Relaxed structures: MgFeSn2O6

One point defect at a time was put into MgFeSn2O6: Sn-on-Fe antisite; Sn vacancy (site 1 of 2); Sn interstitial. The perfect cell has 40 atoms. Its lattice was held, and the atoms relaxed.

A neutral Sn-on-Fe antisite in MgFeSn2O6 (R3), 40-atom cell, spin-polarized, relaxed in r2SCAN:
{"group": "R3", "cell": {"a": 10.591, "c": 14.141}, "sites": [["Fe", "9b", 0.002, 0.4993, 0.718], ["Mg", "3a", 0, 0, 0.9996], ["Mg", "9b", 0.0075, 0.5061, 0.0003], ["O", "9b", 0.0011, 0.647, 0.6074], ["O", "9b", 0.0104, 0.1778, 0.9324], ["O", "9b", 0.0184, 0.8413, 0.4422], ["O", "9b", 0.0198, 0.3373, 0.4395], ["O", "9b", 0.1342, 0.6801, 0.4387], ["O", "9b", 0.1505, 0.1435, 0.1067], ["O", "9b", 0.1551, 0.002, 0.6037], ["O", "9b", 0.1687, 0.4883, 0.9375], ["Sn", "3a", 0, 0, 0.2075], ["Sn", "3a", 0, 0, 0.5061], ["Sn", "3a", 0, 0, 0.7307], ["Sn", "9b", 0.0035, 0.5058, 0.2097], ["Sn", "9b", 0.1661, 0.3379, 0.8407]]}

A neutral Sn-on-Fe antisite in MgFeSn2O6 (R3), 40-atom cell, spin-polarized, relaxed in PBEsol:
{"group": "R3", "cell": {"a": 10.599, "c": 14.126}, "sites": [["Fe", "9b", 0.0004, 0.5002, 0.7172], ["Mg", "3a", 0, 0, 0.0006], ["Mg", "9b", 0.0074, 0.5052, 0.0001], ["O", "9b", 0.0008, 0.6483, 0.6069], ["O", "9b", 0.0141, 0.1809, 0.9354], ["O", "9b", 0.0159, 0.8374, 0.4403], ["O", "9b", 0.0189, 0.3369, 0.4398], ["O", "9b", 0.1398, 0.6818, 0.4385], ["O", "9b", 0.1485, 0.1479, 0.1075], ["O", "9b", 0.1547, 0.0036, 0.6029], ["O", "9b", 0.1692, 0.485, 0.9398], ["Sn", "3a", 0, 0, 0.2101], ["Sn", "3a", 0, 0, 0.5027], ["Sn", "3a", 0, 0, 0.7268], ["Sn", "9b", 0.0025, 0.5032, 0.2107], ["Sn", "9b", 0.1676, 0.3381, 0.8392]]}

A neutral Sn vacancy (site 1 of 2) in MgFeSn2O6 (R3), 40-atom cell, spin-polarized, relaxed in r2SCAN:
{"group": "R3", "cell": {"a": 10.591, "c": 14.141}, "sites": [["Fe", "3a", 0, 0, 0.6907], ["Fe", "9b", 0.1647, 0.8246, 0.05], ["Mg", "3a", 0, 0, 0.9911], ["Mg", "9b", 0.0031, 0.503, 0.0014], ["O", "9b", 0.0031, 0.1603, 0.6211], ["O", "9b", 0.0044, 0.6504, 0.6045], ["O", "9b", 0.006, 0.323, 0.4441], ["O", "9b", 0.0105, 0.187, 0.9373], ["O", "9b", 0.0123, 0.8146, 0.4365], ["O", "9b", 0.1534, 0.151, 0.1065], ["O", "9b", 0.1719, 0.4833, 0.9377], ["O", "9b", 0.1719, 0.6848, 0.4427], ["Sn", "3a", 0, 0, 0.2084], ["Sn", "9b", 0.0083, 0.5037, 0.5028], ["Sn", "9b", 0.0194, 0.5098, 0.2089]]}

A neutral Sn vacancy (site 1 of 2) in MgFeSn2O6 (R3), 40-atom cell, spin-polarized, relaxed in PBEsol:
{"group": "R3", "cell": {"a": 10.599, "c": 14.126}, "sites": [["Fe", "3a", 0, 0, 0.6898], ["Fe", "9b", 0.1646, 0.8247, 0.0506], ["Mg", "3a", 0, 0, 0.9911], ["Mg", "9b", 0.0034, 0.5031, 0.0012], ["O", "9b", 0.0035, 0.1597, 0.6215], ["O", "9b", 0.0036, 0.65, 0.6048], ["O", "9b", 0.0058, 0.3223, 0.4435], ["O", "9b", 0.011, 0.8141, 0.4367], ["O", "9b", 0.0111, 0.1872, 0.9376], ["O", "9b", 0.1531, 0.1511, 0.1057], ["O", "9b", 0.1715, 0.4829, 0.9379], ["O", "9b", 0.1724, 0.686, 0.4424], ["Sn", "3a", 0, 0, 0.2085], ["Sn", "9b", 0.0082, 0.504, 0.5025], ["Sn", "9b", 0.0183, 0.5093, 0.2094]]}

A neutral Sn interstitial in MgFeSn2O6 (R3), 40-atom cell, spin-polarized, relaxed in r2SCAN:
{"group": "R3", "cell": {"a": 10.591, "c": 14.141}, "sites": [["Fe", "3a", 0, 0, 0.8029], ["Fe", "9b", 0.0097, 0.5016, 0.7052], ["Mg", "3a", 0, 0, 0.0033], ["Mg", "9b", 0.0059, 0.5058, 0.9949], ["O", "9b", 0.0009, 0.6443, 0.5974], ["O", "9b", 0.0101, 0.3566, 0.1046], ["O", "9b", 0.0112, 0.1634, 0.9169], ["O", "9b", 0.017, 0.8104, 0.4338], ["O", "9b", 0.02, 0.1975, 0.6237], ["O", "9b", 0.1499, 0.141, 0.1008], ["O", "9b", 0.1533, 0.4737, 0.9252], ["O", "9b", 0.162, 0.6772, 0.4326], ["Sn", "3a", 0, 0, 0.2127], ["Sn", "3a", 0, 0, 0.4137], ["Sn", "3a", 0, 0, 0.6068], ["Sn", "9b", 0.1618, 0.8281, 0.5353], ["Sn", "9b", 0.1631, 0.3369, 0.8272]]}

A neutral Sn interstitial in MgFeSn2O6 (R3), 40-atom cell, spin-polarized, relaxed in PBEsol:
{"group": "R3", "cell": {"a": 10.599, "c": 14.126}, "sites": [["Fe", "3a", 0, 0, 0.3011], ["Fe", "9b", 0.0092, 0.5038, 0.2043], ["Mg", "3a", 0, 0, 0.5014], ["Mg", "9b", 0.0081, 0.5066, 0.494], ["O", "9b", 0.0003, 0.6436, 0.0976], ["O", "9b", 0.0081, 0.3182, 0.9374], ["O", "9b", 0.0131, 0.8071, 0.9331], ["O", "9b", 0.0134, 0.1655, 0.4172], ["O", "9b", 0.0196, 0.2009, 0.124], ["O", "9b", 0.1485, 0.1441, 0.5996], ["O", "9b", 0.1577, 0.4733, 0.4274], ["O", "9b", 0.1627, 0.6797, 0.9315], ["Sn", "3a", 0, 0, 0.1171], ["Sn", "3a", 0, 0, 0.7129], ["Sn", "3a", 0, 0, 0.9198], ["Sn", "9b", 0.1619, 0.8281, 0.0355], ["Sn", "9b", 0.1631, 0.3365, 0.325]]}
